Relaxed structures: TlOBr

In TlOBr, every Tl atom was replaced by Al or In. Each began in the structure of TlOBr, and the atoms and the lattice relaxed within its symmetry.

TlOBr (Pmmn), relaxed in PBEsol+D3(BJ) (GPAW):
{"group": "Pmmn", "origin": 2, "cell": {"a": 3.742, "b": 4.163, "c": 8.411}, "sites": [["Br", "2b", 0.25, 0.75, 0.3616], ["O", "2b", 0.25, 0.75, 0.9622], ["Tl", "2a", 0.25, 0.25, 0.8733]]}

TlOBr (Pmmn), relaxed in HSE06+D3(BJ) (VASP):
{"group": "Pmmn", "origin": 2, "cell": {"a": 3.764, "b": 4.106, "c": 8.598}, "sites": [["Br", "2b", 0.25, 0.75, 0.3525], ["O", "2b", 0.25, 0.75, 0.962], ["Tl", "2a", 0.25, 0.25, 0.8751]]}

AlOBr (Pmmn), relaxed in r2SCAN+D3(BJ) (VASP):
{"group": "Pmmn", "origin": 2, "cell": {"a": 3.273, "b": 3.605, "c": 8.306}, "sites": [["Al", "2a", 0.25, 0.25, 0.9022], ["Br", "2b", 0.25, 0.75, 0.3177], ["O", "2b", 0.25, 0.75, 0.958]]}

AlOBr (Pmmn), relaxed in rev-vdW-DF2 (VASP):
{"group": "Pmmn", "origin": 2, "cell": {"a": 3.301, "b": 3.628, "c": 8.345}, "sites": [["Al", "2a", 0.25, 0.25, 0.9011], ["Br", "2b", 0.25, 0.75, 0.3194], ["O", "2b", 0.25, 0.75, 0.9581]]}

AlOBr (Pmmn), relaxed in PBEsol+D3(BJ) (GPAW):
{"group": "Pmmn", "origin": 2, "cell": {"a": 3.261, "b": 3.624, "c": 8.089}, "sites": [["Al", "2a", 0.25, 0.25, 0.8988], ["Br", "2b", 0.25, 0.75, 0.327], ["O", "2b", 0.25, 0.75, 0.9562]]}

AlOBr (Pmmn), relaxed in HSE06+D3(BJ) (VASP):
{"group": "Pmmn", "origin": 2, "cell": {"a": 3.253, "b": 3.588, "c": 8.2}, "sites": [["Al", "2a", 0.25, 0.25, 0.9012], ["Br", "2b", 0.25, 0.75, 0.3205], ["O", "2b", 0.25, 0.75, 0.9572]]}

InOBr (Pmmn), relaxed in r2SCAN+D3(BJ) (VASP):
{"group": "Pmmn", "origin": 2, "cell": {"a": 3.639, "b": 4.067, "c": 8.671}, "sites": [["Br", "2b", 0.25, 0.75, 0.3395], ["In", "2a", 0.25, 0.25, 0.8854], ["O", "2b", 0.25, 0.75, 0.9616]]}

InOBr (Pmmn), relaxed in rev-vdW-DF2 (VASP):
{"group": "Pmmn", "origin": 2, "cell": {"a": 3.666, "b": 4.091, "c": 8.696}, "sites": [["Br", "2b", 0.25, 0.75, 0.3422], ["In", "2a", 0.25, 0.25, 0.8841], ["O", "2b", 0.25, 0.75, 0.9624]]}

InOBr (Pmmn), relaxed in PBEsol+D3(BJ) (GPAW):
{"group": "Pmmn", "origin": 2, "cell": {"a": 3.604, "b": 4.049, "c": 8.386}, "sites": [["Br", "2b", 0.25, 0.75, 0.3502], ["In", "2a", 0.25, 0.25, 0.8815], ["O", "2b", 0.25, 0.75, 0.9609]]}

InOBr (Pmmn), relaxed in HSE06+D3(BJ) (VASP):
{"group": "Pmmn", "origin": 2, "cell": {"a": 3.617, "b": 4.034, "c": 8.515}, "sites": [["Br", "2b", 0.25, 0.75, 0.3438], ["In", "2a", 0.25, 0.25, 0.8835], ["O", "2b", 0.25, 0.75, 0.9613]]}

InOBr (Pmmn), held on the lattice of TlOBr, relaxed in r2SCAN+D3(BJ) (VASP):
{"group": "Pmmn", "origin": 2, "cell": {"a": 3.787, "b": 4.178, "c": 8.748}, "sites": [["Br", "2b", 0.25, 0.75, 0.3284], ["In", "2a", 0.25, 0.25, 0.8919], ["O", "2b", 0.25, 0.75, 0.963]]}

InOBr (Pmmn), held on the lattice of TlOBr, relaxed in rev-vdW-DF2 (VASP):
{"group": "Pmmn", "origin": 2, "cell": {"a": 3.817, "b": 4.215, "c": 8.751}, "sites": [["Br", "2b", 0.25, 0.75, 0.3318], ["In", "2a", 0.25, 0.25, 0.8905], ["O", "2b", 0.25, 0.75, 0.9636]]}

InOBr (Pmmn), held on the lattice of TlOBr, relaxed in PBEsol+D3(BJ) (GPAW):
{"group": "Pmmn", "origin": 2, "cell": {"a": 3.742, "b": 4.163, "c": 8.411}, "sites": [["Br", "2b", 0.25, 0.75, 0.3411], ["In", "2a", 0.25, 0.25, 0.8875], ["O", "2b", 0.25, 0.75, 0.962]]}

InOBr (Pmmn), held on the lattice of TlOBr, relaxed in HSE06+D3(BJ) (VASP):
{"group": "Pmmn", "origin": 2, "cell": {"a": 3.765, "b": 4.105, "c": 8.598}, "sites": [["Br", "2b", 0.25, 0.75, 0.3336], ["In", "2a", 0.25, 0.25, 0.8887], ["O", "2b", 0.25, 0.75, 0.9631]]}
